Relaxed structures from a DFT study of C on Si's site next to interstitial Cr in Si (Fd-3m)

They can include metastable forms and reference structures, such as a clean host or a free molecule. Learned potentials proposed many of the starting structures, and made any amorphous part.

A periodic cell (CCrSi255, charge +1, net moment 5 μB), relaxed in HSE06:
257
Lattice="-10.8781 10.8781 10.8781 10.8781 -10.8781 10.8781 10.8781 10.8781 -10.8781" pbc="T T T"
Si 9.447 9.447 -9.44
Si 10.884 8.133 -8.133
Si 8.132 10.884 -8.132
Si 12.236 9.514 -6.786
Si 9.513 12.237 -6.786
Si 10.878 5.429 -5.431
Si 8.137 8.137 -5.433
Si 13.601 8.153 -5.434
Si 10.872 10.873 -5.431
Si 8.152 13.601 -5.433
Si 9.516 4.073 -4.074
Si 6.765 6.765 -4.079
Si 12.237 6.794 -4.076
Si 4.072 9.516 -4.074
Si 9.505 9.505 -4.077
Si 6.794 12.238 -4.076
Si 5.435 2.739 -2.734
Si 10.879 2.72 -2.714
Si 2.739 5.436 -2.733
Si 8.158 5.44 -2.719
Si 13.6 5.435 -2.719
Si 5.439 8.158 -2.719
Si 10.878 8.157 -2.719
Si 2.719 10.88 -2.714
Si 8.157 10.878 -2.719
Si 5.435 13.6 -2.719
Si 9.518 1.358 -1.36
Si 14.957 1.361 -1.36
Si 6.801 4.082 -1.359
Si 12.237 4.086 -1.351
Si 4.082 6.801 -1.359
Si 9.518 6.802 -1.356
Si 6.801 9.519 -1.356
Si 4.086 12.237 -1.351
Si 1.361 14.957 -1.36
Cr 1.36 1.358 -1.172
Si 10.877 -0.001 0.001
Si 8.159 2.722 -0.003
Si 13.598 2.72 0.001
Si 5.463 5.463 -0.002
Si 10.88 5.454 0.014
Si 2.721 8.159 -0.003
Si 8.17 8.17 0.005
Si -0.001 10.877 0.001
Si 5.454 10.88 0.014
Si 2.72 13.598 0.001
Si 2.818 2.819 0.085
Si 6.773 1.362 1.329
Si 17.702 1.357 1.329
Si 1.362 6.773 1.329
Si 1.357 17.702 1.329
Si 1.359 1.36 1.42
Si 12.237 1.36 1.36
Si 9.519 4.083 1.361
Si 14.961 4.079 1.356
Si 4.15 4.15 1.438
Si 6.815 6.815 1.368
Si 12.239 6.824 1.382
Si 4.083 9.519 1.361
Si 9.528 9.529 1.368
Si 1.359 12.238 1.36
Si 6.824 12.24 1.382
Si 4.078 14.961 1.356
Si 2.731 -0.012 2.735
Si 8.141 0.001 2.702
Si 13.598 -0.001 2.719
Si -0.013 2.732 2.736
Si 5.464 2.713 2.746
Si 10.877 2.72 2.718
Si 16.334 2.718 2.702
Si 8.168 5.448 2.724
Si 13.598 5.439 2.717
Si 2.713 5.465 2.746
Si 0 8.141 2.702
Si 5.448 8.169 2.724
Si 2.72 10.877 2.718
Si -0.001 13.598 2.718
Si 5.439 13.598 2.717
Si 2.718 16.334 2.702
Si 10.885 8.201 2.756
Si 8.201 10.885 2.756
Si 6.795 -1.36 4.074
Si 12.237 -1.361 4.078
Si 17.657 -1.37 4.094
Si 4.083 1.361 4.092
Si 9.509 1.36 4.068
Si 14.966 1.36 4.069
Si 1.361 4.084 4.092
Si 6.818 4.089 4.094
Si 12.238 4.08 4.078
Si -1.36 6.795 4.074
Si 4.088 6.818 4.094
Si 9.529 6.811 4.083
Si 1.359 9.509 4.069
Si 6.811 9.529 4.083
Si -1.361 12.237 4.078
Si 4.08 12.239 4.078
Si 1.359 14.966 4.068
Si -1.37 17.657 4.094
Si 8.16 -2.722 5.435
Si 13.594 -2.723 5.44
Si 5.444 -0.004 5.445
Si 10.874 0 5.432
Si 16.307 0 5.447
Si 2.724 2.725 5.447
Si 8.168 2.719 5.447
Si 13.601 2.719 5.432
Si -0.004 5.445 5.445
Si 10.881 5.442 5.44
Si 5.46 5.46 5.445
Si -2.722 8.16 5.435
Si 2.719 8.168 5.447
Si 8.207 8.207 5.437
Si 13.593 8.158 5.423
Si 0 10.874 5.432
Si 5.442 10.881 5.44
Si -2.723 13.594 5.44
Si 2.719 13.601 5.432
Si 8.158 13.593 5.424
Si 6.827 -4.108 6.794
Si 12.236 -4.087 6.797
Si 4.091 -1.372 6.802
Si 9.519 -1.361 6.795
Si 1.359 1.36 6.803
Si 6.802 1.36 6.802
Si 12.237 1.36 6.796
Si -1.372 4.091 6.803
Si 4.091 4.092 6.801
Si 9.524 4.081 6.804
Si 14.956 4.08 6.795
Si -4.108 6.827 6.794
Si 1.359 6.803 6.802
Si 6.832 6.832 6.799
Si 12.238 6.806 6.797
Si -1.361 9.519 6.795
Si 4.081 9.525 6.804
Si 9.595 9.596 6.783
Si -4.087 12.237 6.797
Si 1.359 12.238 6.796
Si 6.806 12.239 6.797
Si 4.08 14.956 6.795
Si 10.858 8.162 8.145
Si 8.162 10.858 8.145
Si 8.2 -5.481 8.161
Si 5.459 -2.74 8.158
Si 10.881 -2.722 8.154
Si 2.725 -0.006 8.158
Si 8.162 -0.002 8.159
Si -0.006 2.725 8.158
Si 5.44 2.719 8.159
Si 10.877 2.718 8.164
Si 2.719 5.44 8.159
Si 8.157 5.44 8.159
Si 13.594 5.441 8.154
Si -2.74 5.459 8.158
Si -5.481 8.2 8.161
Si -0.003 8.162 8.16
Si 5.439 8.158 8.159
Si -2.722 10.881 8.154
Si 2.717 10.877 8.164
Si 5.441 13.594 8.154
Si 12.266 -6.846 9.447
Si -6.846 12.267 9.447
Si 6.808 -6.809 9.511
Si 4.085 -4.086 9.516
Si 9.528 -4.089 9.511
Si 1.361 -1.361 9.517
Si 6.805 -1.366 9.516
Si 12.236 -1.36 9.518
Si -1.361 1.361 9.518
Si 4.08 1.358 9.518
Si 9.511 1.36 9.527
Si -4.087 4.085 9.516
Si 1.358 4.08 9.518
Si 6.795 4.079 9.522
Si -6.809 6.808 9.511
Si -1.366 6.805 9.517
Si 4.078 6.796 9.522
Si 9.515 6.796 9.519
Si -4.089 9.528 9.511
Si 1.36 9.511 9.527
Si 6.796 9.515 9.519
Si 8.206 -8.166 10.831
Si 10.884 -5.488 10.831
Si -8.166 8.207 10.831
Si -5.488 10.885 10.831
Si 5.447 -5.446 10.874
Si 2.723 -2.723 10.875
Si 8.164 -2.728 10.874
Si 0.003 0.004 10.876
Si 5.441 -0.004 10.875
Si -2.723 2.723 10.875
Si 2.715 2.716 10.876
Si 8.143 2.717 10.892
Si -5.446 5.448 10.874
Si -0.004 5.442 10.875
Si 5.427 5.427 10.883
Si 10.875 5.439 10.876
Si 2.717 8.143 10.892
Si 8.134 8.134 10.876
Si -2.729 8.165 10.874
Si 5.438 10.876 10.876
Si 10.778 10.779 10.963
Si 9.524 -6.805 12.223
Si 6.802 -4.083 12.233
Si 4.084 -1.365 12.229
Si 9.518 -1.364 12.234
Si 1.359 1.36 12.239
Si -1.365 4.084 12.229
Si 4.068 4.069 12.246
Si 9.514 4.078 12.239
Si -4.084 6.803 12.233
Si 6.782 6.782 12.246
Si -6.805 9.524 12.223
Si -1.364 9.519 12.234
Si 4.078 9.514 12.239
Si 6.773 1.358 12.26
Si 1.357 6.773 12.26
Si 8.162 -5.443 13.589
Si 5.441 -2.722 13.591
Si 2.725 -0.006 13.588
Si 8.158 -0.001 13.595
Si -0.007 2.726 13.588
Si 5.396 2.713 13.634
Si -2.723 5.442 13.591
Si 2.712 5.396 13.635
Si 8.149 5.429 13.602
Si 5.428 8.15 13.602
Si -5.444 8.163 13.589
Si -0.001 8.158 13.595
Si 4.082 -4.081 14.95
Si 6.8 -1.363 14.95
Si -4.081 4.082 14.95
Si 6.802 -6.799 14.952
Si 1.37 -1.295 15.006
Si 4.015 1.349 15.005
Si -1.296 1.371 15.006
Si 1.348 4.015 15.005
Si 6.786 4.068 14.961
Si -6.799 6.802 14.952
Si -1.363 6.8 14.95
Si 4.068 6.786 14.961
Si 5.437 -5.437 16.313
Si 5.439 0.004 16.302
Si -5.438 5.437 16.313
Si 0.004 5.439 16.302
Si 5.39 5.39 16.315
Si 0.19 0.19 16.461
Si 2.529 2.53 16.461
Si 4.036 -1.317 17.643
C 1.359 1.36 17.577
Si -1.316 4.035 17.644
Si 4.001 4.002 17.661
Si 2.534 0.186 18.725
Si 0.186 2.534 18.727
Si 1.33 -1.313 20.325
Si -1.313 1.331 20.325

A periodic cell (CCrSi255, net moment 4 μB), relaxed in HSE06:
257
Lattice="-10.8781 10.8781 10.8781 10.8781 -10.8781 10.8781 10.8781 10.8781 -10.8781" pbc="T T T"
Si 9.622 9.58 -9.563
Si 8.2 10.919 -8.152
Si 6.829 9.531 -6.805
Si 5.431 5.435 -5.427
Si 10.877 5.442 -5.44
Si 8.16 8.154 -5.441
Si 5.443 10.875 -5.441
Si 8.049 13.664 -5.331
Si 4.07 4.072 -4.06
Si 9.513 4.083 -4.075
Si 14.962 4.081 -4.08
Si 6.795 6.797 -4.077
Si 12.235 6.831 -4.111
Si 4.081 9.509 -4.078
Si 9.523 9.531 -4.111
Si 6.744 12.234 -4.025
Si 5.414 2.706 -2.695
Si 10.879 2.724 -2.721
Si 16.327 2.723 -2.715
Si 8.145 5.435 -2.712
Si 13.598 5.46 -2.741
Si 5.43 8.143 -2.711
Si 10.872 8.171 -2.733
Si 2.718 10.874 -2.72
Si 8.159 10.875 -2.724
Si 5.401 13.601 -2.683
Si 2.7 5.369 -2.646
Si 9.52 1.365 -1.359
Si 14.964 1.365 -1.358
Si 6.778 4.072 -1.351
Si 12.24 4.093 -1.373
Si 9.511 6.803 -1.368
Si 1.359 9.513 -1.36
Si 6.796 9.509 -1.363
Si 9.52 12.232 -1.363
Si 6.8 14.95 -1.351
Si 4.1 17.643 -1.381
Si 4.048 1.342 -1.33
Si 1.352 3.966 -1.253
Si 4.066 6.777 -1.348
Si 4.054 12.234 -1.336
Si 10.879 0.009 0.006
Si 16.327 0.008 0.007
Si 0.325 0.083 -0.002
Si 8.153 2.719 0
Si 13.598 2.726 -0.006
Si -0.007 5.426 0.011
Si 5.365 5.369 0.018
Si 10.875 5.444 -0.009
Si 8.131 8.133 0.003
Si 2.714 8.152 0.005
Si 5.438 10.874 0
Si 10.873 10.87 -0.001
Si 2.702 13.597 0.017
Si -0.003 16.315 0.001
Si 5.447 16.305 0.006
Si 2.749 18.993 -0.031
Si 2.554 2.421 0.165
C 1.645 1.003 1.073
Si 1.37 17.672 1.348
Si 9.522 -1.354 1.365
Si 14.964 -1.358 1.361
Si 6.793 1.354 1.353
Si 12.241 1.364 1.363
Si 17.695 1.372 1.359
Si 3.971 3.966 1.366
Si 9.516 4.082 1.354
Si 14.961 4.081 1.354
Si 1.354 6.791 1.364
Si 6.756 6.757 1.357
Si 12.236 6.8 1.353
Si 4.079 9.513 1.36
Si 9.503 9.504 1.355
Si 1.348 12.234 1.371
Si 6.799 12.234 1.36
Si 4.077 14.953 1.365
Si 2.721 0.083 2.394
Cr 0.211 0.569 2.508
Si 10.881 -2.72 2.721
Si 16.33 -2.707 2.725
Si 8.157 0.004 2.718
Si 13.598 -0.008 2.724
Si 5.44 2.725 2.714
Si 10.876 2.722 2.716
Si 16.318 2.72 2.719
Si 2.708 5.426 2.725
Si 8.155 5.44 2.716
Si 13.597 5.439 2.712
Si -0.001 8.161 2.719
Si 5.435 8.153 2.722
Si 10.876 8.159 2.716
Si 2.726 10.878 2.724
Si 8.159 10.875 2.72
Si -0.009 13.597 2.728
Si 5.441 13.595 2.722
Si -2.719 16.32 2.72
Si 2.718 16.315 2.721
Si 0.008 19.034 2.711
Si -0.144 2.897 2.862
Si 1.404 -1.298 3.975
Si 4.009 1.36 3.971
Si 4.079 -4.073 4.071
Si 9.52 -4.077 4.081
Si 14.965 -4.075 4.086
Si 6.795 -1.356 4.074
Si 12.241 -1.374 4.094
Si 9.518 1.362 4.078
Si 14.96 1.354 4.076
Si 1.337 4.14 4.132
Si 6.8 4.081 4.075
Si 12.239 4.076 4.073
Si 17.646 4.106 4.083
Si -1.367 6.815 4.086
Si 4.075 6.793 4.075
Si 9.516 6.801 4.076
Si 14.944 6.808 4.072
Si 1.364 9.519 4.079
Si 6.8 9.516 4.08
Si -1.369 12.239 4.087
Si 4.092 12.235 4.091
Si -4.084 14.961 4.084
Si 1.359 14.955 4.082
Si -1.358 17.677 4.076
Si -1.483 1.493 4.202
Si 5.437 -5.434 5.438
Si 10.881 -5.439 5.442
Si 2.726 -2.671 5.401
Si 8.155 -2.716 5.436
Si -0.008 0.041 5.396
Si 5.386 0.013 5.377
Si 10.877 -0.003 5.438
Si 2.709 2.721 5.404
Si 8.154 2.722 5.436
Si 13.596 2.712 5.433
Si 5.44 5.44 5.435
Si 10.876 5.433 5.429
Si 16.294 5.454 5.445
Si -2.722 8.171 5.441
Si 2.722 8.159 5.442
Si 8.161 8.162 5.442
Si 13.59 8.161 5.431
Si 0.006 10.881 5.436
Si -2.73 13.599 5.448
Si 2.724 13.598 5.441
Si 13.594 -2.745 5.465
Si -0.013 5.484 5.478
Si 5.462 10.88 5.459
Si 9.521 -6.797 6.797
Si 6.799 -4.077 6.797
Si 12.24 -4.121 6.841
Si 9.517 -1.363 6.797
Si 4.079 -1.341 6.786
Si 1.359 1.372 6.78
Si 6.766 1.359 6.762
Si 12.237 1.356 6.797
Si -1.365 4.106 6.829
Si 4.075 4.072 6.78
Si 9.516 4.081 6.798
Si 14.948 4.072 6.797
Si -4.077 6.8 6.796
Si 1.359 6.827 6.826
Si 6.8 6.801 6.797
Si 12.238 6.789 6.786
Si -1.353 9.525 6.797
Si 4.086 9.521 6.801
Si 9.523 9.522 6.802
Si -4.093 12.239 6.812
Si 1.363 12.24 6.8
Si 6.835 12.237 6.83
Si 5.436 -2.713 8.147
Si 2.711 0.008 8.148
Si 8.138 0.002 8.135
Si 5.434 2.723 8.148
Si 10.879 8.143 8.14
Si -8.13 10.861 8.134
Si 10.883 -8.153 8.157
Si 8.161 -5.438 8.157
Si 10.875 -2.725 8.162
Si 0 2.72 8.157
Si 10.874 2.717 8.155
Si 2.724 5.439 8.151
Si 8.158 5.444 8.16
Si 13.591 5.426 8.15
Si -2.726 5.454 8.181
Si -5.432 8.156 8.151
Si 0.001 8.18 8.178
Si 5.449 8.165 8.161
Si -2.71 10.884 8.151
Si 2.726 10.882 8.161
Si 8.22 10.891 8.21
Si 6.817 -6.806 9.522
Si 4.082 -4.077 9.51
Si 9.521 -4.085 9.522
Si 1.358 -1.358 9.511
Si 6.796 -1.357 9.511
Si 4.076 1.365 9.51
Si 9.506 1.357 9.505
Si 1.365 4.081 9.514
Si 6.798 4.081 9.513
Si 12.232 4.075 9.519
Si -1.354 6.808 9.531
Si 4.087 6.801 9.515
Si 9.525 6.805 9.518
Si -9.464 9.463 9.467
Si -4.055 9.51 9.501
Si 1.365 9.532 9.531
Si 6.81 9.537 9.518
Si 9.626 -9.519 9.587
Si -5.416 10.861 10.848
Si 8.192 -8.157 10.888
Si 5.445 -5.439 10.873
Si 2.719 -2.718 10.871
Si 8.155 -2.719 10.875
Si 5.435 0.004 10.871
Si 10.873 0 10.87
Si -2.714 2.712 10.879
Si 2.725 2.726 10.877
Si 8.156 2.72 10.872
Si 0.007 5.439 10.878
Si 5.46 5.46 10.877
Si -2.712 8.161 10.885
Si 2.726 8.16 10.878
Si 8.196 8.207 10.871
Si 6.771 -4.051 12.238
Si 9.518 -1.36 12.233
Si 4.066 -1.346 12.232
Si 1.356 1.364 12.234
Si 6.797 1.362 12.234
Si -1.354 4.076 12.236
Si 4.091 4.093 12.235
Si 9.515 4.077 12.238
Si -4.067 6.788 12.237
Si 1.365 6.8 12.239
Si 6.829 6.831 12.24
Si -6.749 9.462 12.183
Si 9.465 -6.738 12.259
Si 8.118 -5.394 13.61
Si 5.419 -2.698 13.596
Si 2.712 0.009 13.596
Si 8.16 0.003 13.591
Si 0.003 2.722 13.599
Si 5.44 2.724 13.596
Si -2.711 5.433 13.599
Si 2.727 5.444 13.6
Si -5.421 8.143 13.596
Si 6.8 -1.353 14.95
Si 1.353 -1.354 14.953
Si -1.36 1.362 14.957
Si 4.078 1.365 14.955
Si -4.08 4.081 14.959
Si 1.364 4.082 14.959
Si 0.001 0.004 16.318
Si 5.446 0.005 16.306
Si -2.717 2.722 16.321
Si 2.719 2.719 16.322
Si 4.095 -1.368 17.652
Si 1.365 1.354 17.682

A periodic cell (CCrSi255, charge +1, net moment 5 μB), relaxed in DD-r2SCAN (8.5% exact exchange):
257
Lattice="-10.8755 10.8755 10.8755 10.8755 -10.8755 10.8755 10.8755 10.8755 -10.8755" pbc="T T T"
Si 9.448 9.448 -9.441
Si 10.881 8.132 -8.132
Si 8.131 10.882 -8.132
Si 12.233 9.512 -6.785
Si 9.511 12.234 -6.785
Si 8.135 8.136 -5.433
Si 13.598 8.151 -5.433
Si 10.87 10.87 -5.43
Si 8.15 13.598 -5.433
Si 9.513 4.072 -4.074
Si 6.764 6.764 -4.078
Si 12.234 6.793 -4.076
Si 9.503 9.503 -4.077
Si 6.792 12.235 -4.076
Si 5.431 2.737 -2.732
Si 10.876 2.719 -2.715
Si 2.737 5.432 -2.732
Si 8.155 5.438 -2.719
Si 13.596 5.434 -2.719
Si 5.437 8.155 -2.719
Si 10.875 8.155 -2.719
Si 2.719 10.877 -2.715
Si 8.154 10.875 -2.719
Si 5.433 13.597 -2.719
Si 14.953 1.361 -1.361
Si 6.798 4.081 -1.36
Si 12.234 4.085 -1.352
Si 4.08 6.799 -1.36
Si 9.515 6.8 -1.357
Si 6.799 9.516 -1.357
Si 4.084 12.235 -1.352
Si 1.36 14.954 -1.361
Cr 1.359 1.359 -1.172
Si 10.874 -0.001 0
Si 8.156 2.721 -0.003
Si 13.595 2.72 0
Si 5.46 5.461 -0.003
Si 10.877 5.452 0.012
Si 2.72 8.156 -0.003
Si 8.167 8.167 0.004
Si -0.001 10.875 0
Si 5.452 10.877 0.012
Si 2.719 13.595 0
Si 2.814 2.815 0.084
Si 6.771 1.362 1.329
Si 17.697 1.357 1.329
Si 1.362 6.772 1.329
Si 1.356 17.698 1.329
Si 1.359 1.359 1.419
Si 12.234 1.359 1.359
Si 4.146 4.146 1.435
Si 9.516 4.082 1.36
Si 14.957 4.078 1.355
Si 6.812 6.813 1.367
Si 12.236 6.822 1.38
Si 4.082 9.517 1.36
Si 9.525 9.526 1.366
Si 1.359 12.235 1.359
Si 6.821 12.237 1.38
Si 4.077 14.958 1.355
Si 2.731 -0.012 2.734
Si 8.139 0.001 2.701
Si 13.595 -0.001 2.717
Si -0.013 2.731 2.734
Si 5.462 2.713 2.744
Si 10.874 2.72 2.717
Si 16.33 2.718 2.701
Si 8.166 5.446 2.723
Si 13.594 5.439 2.716
Si 2.712 5.462 2.744
Si 0 8.14 2.701
Si 5.446 8.166 2.723
Si 2.719 10.875 2.717
Si -0.002 13.595 2.717
Si 5.438 13.595 2.716
Si 2.718 16.33 2.701
Si 10.881 8.198 2.753
Si 8.197 10.882 2.753
Si 6.794 -1.36 4.073
Si 12.234 -1.361 4.077
Si 17.653 -1.369 4.092
Si 4.082 1.361 4.09
Si 9.507 1.359 4.067
Si 14.962 1.36 4.067
Si 1.36 4.083 4.09
Si 6.816 4.088 4.092
Si 12.235 4.08 4.077
Si -1.36 6.794 4.073
Si 4.087 6.816 4.092
Si 9.526 6.81 4.081
Si 1.359 9.507 4.067
Si 6.809 9.527 4.081
Si -1.362 12.234 4.077
Si 4.079 12.236 4.077
Si 1.359 14.963 4.067
Si -1.37 17.654 4.092
Si 8.158 -2.721 5.433
Si 13.591 -2.723 5.439
Si 5.443 -0.004 5.443
Si 10.871 0 5.43
Si 16.303 0 5.444
Si 2.724 2.724 5.445
Si 8.165 2.719 5.444
Si 13.597 2.719 5.43
Si -0.005 5.444 5.443
Si 10.878 5.441 5.439
Si 5.458 5.458 5.443
Si -2.722 8.159 5.433
Si 2.718 8.166 5.444
Si 8.204 8.205 5.435
Si 13.589 8.157 5.422
Si 0 10.872 5.43
Si 5.441 10.878 5.439
Si -2.723 13.591 5.439
Si 2.718 13.598 5.43
Si 8.157 13.59 5.422
Si 0 16.304 5.445
Si 6.825 -4.107 6.792
Si 12.233 -4.086 6.796
Si 4.09 -1.372 6.8
Si 9.517 -1.361 6.793
Si 14.947 -1.362 6.802
Si 1.359 1.359 6.801
Si 6.801 1.359 6.8
Si 12.234 1.359 6.794
Si -1.372 4.09 6.8
Si 4.09 4.091 6.799
Si 9.522 4.081 6.802
Si 14.952 4.08 6.793
Si -4.107 6.826 6.792
Si 1.359 6.802 6.8
Si 6.83 6.83 6.797
Si 12.235 6.805 6.796
Si -1.361 9.518 6.793
Si 4.08 9.522 6.802
Si 9.592 9.593 6.78
Si -4.087 12.234 6.796
Si 1.359 12.235 6.794
Si 6.805 12.236 6.796
Si 4.079 14.952 6.793
Si 10.856 8.163 8.143
Si 8.162 10.857 8.143
Si 8.198 -5.48 8.158
Si 5.458 -2.739 8.155
Si 10.878 -2.722 8.152
Si 2.724 -0.006 8.156
Si 8.16 -0.002 8.157
Si -0.007 2.725 8.156
Si 5.439 2.719 8.156
Si 10.875 2.717 8.161
Si 2.718 5.44 8.156
Si 8.156 5.439 8.156
Si 13.59 5.44 8.152
Si -2.74 5.458 8.155
Si -5.48 8.199 8.158
Si -0.003 8.161 8.157
Si 5.438 8.156 8.156
Si -2.722 10.879 8.152
Si 2.717 10.875 8.161
Si 5.44 13.591 8.152
Si 12.262 -6.848 9.446
Si -6.848 12.262 9.446
Si 6.806 -6.807 9.508
Si 4.084 -4.085 9.513
Si 9.526 -4.088 9.508
Si 1.36 -1.361 9.514
Si 6.804 -1.366 9.513
Si 12.233 -1.36 9.515
Si -1.361 1.361 9.514
Si 4.079 1.358 9.514
Si 9.509 1.36 9.524
Si -4.086 4.085 9.513
Si 1.357 4.08 9.514
Si 6.794 4.078 9.518
Si -6.808 6.807 9.508
Si -1.366 6.804 9.513
Si 4.078 6.795 9.518
Si 9.513 6.796 9.516
Si -4.089 9.526 9.508
Si 1.359 9.509 9.524
Si 6.795 9.514 9.516
Si -1.36 12.234 9.515
Si 8.205 -8.163 10.829
Si 10.882 -5.486 10.829
Si -8.164 8.205 10.829
Si -5.487 10.882 10.829
Si 5.446 -5.444 10.871
Si 2.722 -2.722 10.871
Si 8.163 -2.728 10.871
Si 0.003 0.004 10.872
Si 5.44 -0.004 10.871
Si -2.723 2.722 10.871
Si 2.715 2.715 10.873
Si 8.141 2.717 10.888
Si -5.445 5.447 10.871
Si -0.004 5.441 10.871
Si 5.427 5.427 10.879
Si 10.873 5.438 10.872
Si 2.717 8.142 10.888
Si 8.133 8.133 10.873
Si -2.728 8.163 10.871
Si 5.437 10.873 10.872
Si 10.779 10.78 10.959
Si 9.521 -6.803 12.221
Si 6.8 -4.082 12.229
Si 4.083 -1.364 12.225
Si 9.516 -1.363 12.231
Si 1.359 1.359 12.234
Si -1.365 4.083 12.225
Si 4.068 4.068 12.241
Si 9.512 4.077 12.235
Si -4.083 6.801 12.229
Si 6.781 6.782 12.242
Si -6.803 9.521 12.221
Si -1.364 9.516 12.231
Si 4.077 9.512 12.235
Si 6.772 1.357 12.255
Si 1.357 6.773 12.255
Si 8.16 -5.441 13.585
Si 5.44 -2.721 13.587
Si 2.725 -0.006 13.583
Si 8.155 -0.001 13.591
Si -0.007 2.725 13.583
Si 5.396 2.712 13.629
Si -2.722 5.44 13.587
Si 2.712 5.396 13.629
Si 8.147 5.428 13.598
Si 5.427 8.148 13.598
Si -5.442 8.16 13.585
Si -0.001 8.156 13.591
Si 6.8 -6.797 14.948
Si 4.08 -4.079 14.946
Si 6.797 -1.362 14.946
Si -4.08 4.081 14.946
Si -6.797 6.8 14.948
Si -1.363 6.798 14.946
Si 1.37 -1.297 14.998
Si 4.015 1.349 14.998
Si -1.298 1.37 14.998
Si 1.348 4.016 14.998
Si 6.784 4.067 14.957
Si 4.067 6.785 14.957
Si 5.435 -5.435 16.308
Si 5.436 0.005 16.298
Si -5.436 5.436 16.308
Si 0.004 5.437 16.298
Si 5.389 5.39 16.31
Si 0.186 0.187 16.45
Si 2.532 2.532 16.449
Si 4.032 -1.314 17.642
C 1.359 1.359 17.565
Si -1.314 4.033 17.641
Si 4.001 4.002 17.656
Si 2.53 0.188 18.723
Si 0.188 2.531 18.723
Si 1.331 -1.309 20.321
Si -1.309 1.332 20.321
